Relaxed structures: Si0.21875Ge0.78125/Ge0.96875Sn0.03125 on Ge(001)

Each layer is strained to the substrate's lattice, and an alloy is one quasirandom cell.

A superlattice of the two layers (Ge83Si12Sn), relaxed in r2SCAN:
96
Lattice="7.9903 0 0 0 7.9903 0 0 0 33.7865" pbc="T T T"
Si 3.993 0 0.717
Ge 3.997 3.993 0.68
Ge 7.989 4.001 0.668
Ge 0.003 7.983 0.708
Si 5.971 0.002 2.044
Ge 1.994 4.02 2.086
Ge 5.997 3.99 2.081
Si 2.02 7.967 2.063
Ge 1.973 1.965 3.446
Si 2.003 6.025 3.429
Ge 5.986 6.032 3.439
Ge 6.017 1.956 3.46
Si 0.006 1.979 4.837
Ge 3.989 1.984 4.844
Ge 0.032 6.012 4.815
Ge 3.962 6.009 4.834
Ge 0.033 0.025 6.239
Ge 0.005 3.972 6.2
Ge 3.99 3.993 6.234
Ge 3.962 0.005 6.274
Si 1.988 0.01 7.641
Ge 6.002 0.006 7.635
Ge 1.992 3.985 7.644
Ge 5.998 3.989 7.639
Ge 1.972 1.96 9.046
Ge 1.996 6.029 9.014
Ge 5.993 6.001 9.039
Ge 6.016 1.988 9.072
Si 0.01 1.983 10.439
Ge 0.006 6.007 10.432
Ge 3.984 1.958 10.462
Ge 3.988 6.033 10.455
Ge 0.013 3.971 11.792
Ge 3.981 3.995 11.824
Ge 0.005 0.025 11.851
Si 3.99 0.002 11.877
Si 5.974 0.009 13.192
Ge 1.988 4.014 13.241
Ge 6.001 3.986 13.197
Si 2.016 7.974 13.219
Ge 1.975 1.965 14.612
Ge 6.016 1.969 14.598
Si 1.995 6.026 14.576
Ge 5.995 6.02 14.563
Ge 4 1.993 15.999
Si 7.986 1.986 15.987
Ge 0.022 6.007 15.961
Ge 3.972 6 15.96
Ge 7.983 0.025 17.373
Ge 0.003 3.973 17.357
Ge 3.992 4.005 17.392
Ge 4.003 7.983 17.396
Ge 1.992 0.004 18.774
Ge 1.989 3.992 18.804
Ge 6.001 3.999 18.8
Ge 5.998 7.987 18.815
Ge 1.997 1.975 20.203
Ge 5.993 2.001 20.23
Ge 1.989 6.016 20.195
Ge 6.001 5.99 20.235
Ge 0.017 1.979 21.636
Ge 3.978 1.98 21.634
Ge 0.02 6.011 21.641
Ge 3.975 6.011 21.627
Ge 0.086 3.994 23.01
Ge 3.909 3.997 23.006
Ge 0 0.001 23.095
Ge 3.995 7.989 23.091
Ge 1.998 0 24.519
Ge 1.998 3.995 24.507
Sn 5.993 3.996 24.519
Ge 5.993 7.989 24.531
Ge 1.998 1.998 25.942
Ge 1.997 5.992 25.943
Ge 5.994 1.912 26.03
Ge 5.994 6.078 26.031
Ge 0.021 1.982 27.405
Ge 3.975 1.98 27.4
Ge 0.02 6.008 27.406
Ge 3.976 6.009 27.401
Ge 0.027 0 28.836
Ge 3.969 0 28.832
Ge 0.002 3.994 28.817
Ge 3.995 3.994 28.803
Ge 5.991 0.002 30.218
Ge 2.006 3.995 30.239
Ge 5.985 3.992 30.237
Ge 2 7.989 30.265
Ge 5.984 6.004 31.645
Ge 2.005 1.996 31.663
Ge 5.987 1.986 31.656
Ge 2.007 5.993 31.666
Ge 0.002 1.989 33.065
Ge 3.994 1.963 33.092
Ge 4.001 6.026 33.093
Ge 7.985 6 33.053
